Relaxed structures: RbPbAs

In RbPbAs, every As atom was replaced by P or Bi. Each began in the structure of RbPbAs, and the atoms and the lattice relaxed within its symmetry.

RbPbAs (P63mc), relaxed in PBEsol (VASP):
{"group": "P6_3mc", "cell": {"a": 4.305, "c": 12.945}, "sites": [["As", "2b", "1/3", "2/3", 0.3294], ["Pb", "2a", 0, 0, 0.2258], ["Rb", "2b", "1/3", "2/3", 0.0014]]}

RbPbP (P63mc), relaxed in PBEsol (VASP):
{"group": "P6_3mc", "cell": {"a": 4.169, "c": 12.956}, "sites": [["P", "2b", "1/3", "2/3", 0.3293], ["Pb", "2a", 0, 0, 0.2291], ["Rb", "2b", "1/3", "2/3", 0.9983]]}

RbPbP (P63mc), relaxed in r2SCAN (VASP):
{"group": "P6_3mc", "cell": {"a": 4.209, "c": 13.115}, "sites": [["P", "2b", "1/3", "2/3", 0.3282], ["Pb", "2a", 0, 0, 0.2295], ["Rb", "2b", "1/3", "2/3", 0.999]]}

RbPbBi (P63mc), relaxed in PBEsol (VASP):
{"group": "P6_3mc", "cell": {"a": 4.67, "c": 13.148}, "sites": [["Bi", "2b", "1/3", "2/3", 0.3276], ["Pb", "2a", 0, 0, 0.2162], ["Rb", "2b", "1/3", "2/3", 0.013]]}

RbPbP (P63mc), held on the lattice of RbPbAs, relaxed in HSE06 (VASP):
{"group": "P6_3mc", "cell": {"a": 4.324, "c": 13.26}, "sites": [["P", "2b", "1/3", "2/3", 0.3282], ["Pb", "2a", 0, 0, 0.2335], ["Rb", "2b", "1/3", "2/3", 0.995]]}

RbPbP (P63mc), held on the lattice of RbPbAs, relaxed in PBEsol (VASP):
{"group": "P6_3mc", "cell": {"a": 4.305, "c": 12.945}, "sites": [["P", "2b", "1/3", "2/3", 0.3289], ["Pb", "2a", 0, 0, 0.2315], ["Rb", "2b", "1/3", "2/3", 0.9963]]}

RbPbP (P63mc), held on the lattice of RbPbAs, relaxed in r2SCAN (VASP):
{"group": "P6_3mc", "cell": {"a": 4.343, "c": 13.095}, "sites": [["P", "2b", "1/3", "2/3", 0.3278], ["Pb", "2a", 0, 0, 0.2317], ["Rb", "2b", "1/3", "2/3", 0.9972]]}
